Relaxed structures: monolayer ZrNCl on Fe(110)

The learned potential PET-MAD placed the sheet on the contact. DFT then relaxed the sheet and the contact's outer planes.

The sheet on a slab of the contact (Cl8Fe40N8Zr8), relaxed in r2SCAN+rVV10:
64
Lattice="0 6.2417 0 -7.2073 0 0 0 0 30.0258" pbc="T T F"
Fe 0 0 6.276
Fe -4.505 0.78 6.276
Fe -1.802 1.56 6.276
Fe -6.306 2.341 6.276
Fe -3.604 3.121 6.276
Fe -0.901 3.901 6.276
Fe -5.405 4.681 6.276
Fe -2.703 5.462 6.276
Fe -5.856 0.39 8.289
Fe -3.153 1.17 8.289
Fe -0.451 1.95 8.289
Fe -4.955 2.731 8.289
Fe -2.252 3.511 8.289
Fe -6.757 4.291 8.289
Fe -4.054 5.071 8.289
Fe -1.351 5.852 8.289
Fe 0 0 10.327
Fe -4.505 0.78 10.327
Fe -1.802 1.56 10.327
Fe -6.306 2.341 10.327
Fe -3.604 3.121 10.327
Fe -0.901 3.901 10.327
Fe -5.405 4.681 10.327
Fe -2.703 5.462 10.327
Fe -5.856 0.39 12.365
Fe -3.153 1.17 12.365
Fe -0.451 1.95 12.365
Fe -4.955 2.731 12.365
Fe -2.252 3.511 12.365
Fe -6.757 4.291 12.365
Fe -4.054 5.071 12.365
Fe -1.351 5.852 12.365
Fe -5.411 4.689 14.347
Fe -2.705 5.455 14.346
Fe 0 0.01 14.386
Fe -4.511 0.778 14.443
Fe -1.81 1.554 14.375
Fe -6.296 2.351 14.376
Fe -3.603 3.117 14.399
Fe -0.899 3.904 14.36
Cl -4.647 0.471 17.254
Cl -1.045 0.473 17.258
Cl -6.46 3.576 17.263
Cl -2.862 3.583 17.255
Zr -4.652 2.548 19.127
Zr -1.047 2.545 19.127
Zr -6.458 5.667 19.127
Zr -2.853 5.669 19.125
N -6.452 1.504 19.546
N -2.85 1.507 19.543
N -4.655 4.631 19.541
N -1.052 4.628 19.54
N -4.652 2.549 21.276
N -1.048 2.547 21.276
N -6.457 5.667 21.276
N -2.852 5.668 21.275
Zr -6.454 1.507 21.725
Zr -2.85 1.507 21.724
Zr -4.654 4.628 21.724
Zr -1.051 4.627 21.724
Cl -4.654 0.467 23.53
Cl -1.05 0.467 23.53
Cl -6.455 3.588 23.53
Cl -2.851 3.588 23.53

The sheet on a slab of the contact (Cl8Fe48N8Zr8), relaxed in r2SCAN+rVV10:
72
Lattice="0 6.2417 0 -7.2073 0 0 0 0 31.8806" pbc="T T F"
Fe -5.856 0.39 6.183
Fe -3.153 1.17 6.183
Fe -0.451 1.95 6.183
Fe -4.955 2.731 6.183
Fe -2.252 3.511 6.183
Fe -6.757 4.291 6.183
Fe -4.054 5.071 6.183
Fe -1.351 5.852 6.183
Fe 0 0 8.201
Fe -4.505 0.78 8.201
Fe -1.802 1.56 8.201
Fe -6.306 2.341 8.201
Fe -3.604 3.121 8.201
Fe -0.901 3.901 8.201
Fe -5.405 4.681 8.201
Fe -2.703 5.462 8.201
Fe -5.856 0.39 10.238
Fe -3.153 1.17 10.238
Fe -0.451 1.95 10.238
Fe -4.955 2.731 10.238
Fe -2.252 3.511 10.238
Fe -6.757 4.291 10.238
Fe -4.054 5.071 10.238
Fe -1.351 5.852 10.238
Fe 0 0 12.278
Fe -4.505 0.78 12.278
Fe -1.802 1.56 12.278
Fe -6.306 2.341 12.278
Fe -3.604 3.121 12.278
Fe -0.901 3.901 12.278
Fe -5.405 4.681 12.278
Fe -2.703 5.462 12.278
Fe -5.856 0.39 14.315
Fe -3.153 1.17 14.315
Fe -0.451 1.95 14.315
Fe -4.955 2.731 14.315
Fe -2.252 3.511 14.315
Fe -6.757 4.291 14.315
Fe -4.054 5.071 14.315
Fe -1.351 5.852 14.315
Fe -7.203 0.002 16.317
Fe -4.51 0.786 16.302
Fe -1.805 1.553 16.301
Fe -6.309 2.349 16.338
Fe -0.908 3.894 16.333
Fe -5.395 4.689 16.331
Fe -3.607 3.117 16.406
Fe -2.701 5.458 16.352
Cl -3.728 2.853 19.183
Cl -0.127 2.854 19.191
Cl -5.539 5.957 19.196
Cl -1.942 5.966 19.188
Zr -5.538 1.808 21.063
Zr -1.932 1.809 21.059
Zr -3.732 4.931 21.062
Zr -0.126 4.927 21.062
N -3.735 0.772 21.475
N -0.132 0.767 21.474
N -5.531 3.886 21.479
N -1.93 3.889 21.476
N -5.537 1.807 23.211
N -1.932 1.809 23.209
N -3.731 4.931 23.21
N -0.127 4.929 23.21
Zr -3.733 0.769 23.659
Zr -0.131 0.768 23.659
Zr -5.533 3.889 23.659
Zr -1.93 3.889 23.658
Cl -3.733 2.849 25.464
Cl -0.13 2.849 25.465
Cl -5.534 5.97 25.465
Cl -1.93 5.97 25.465
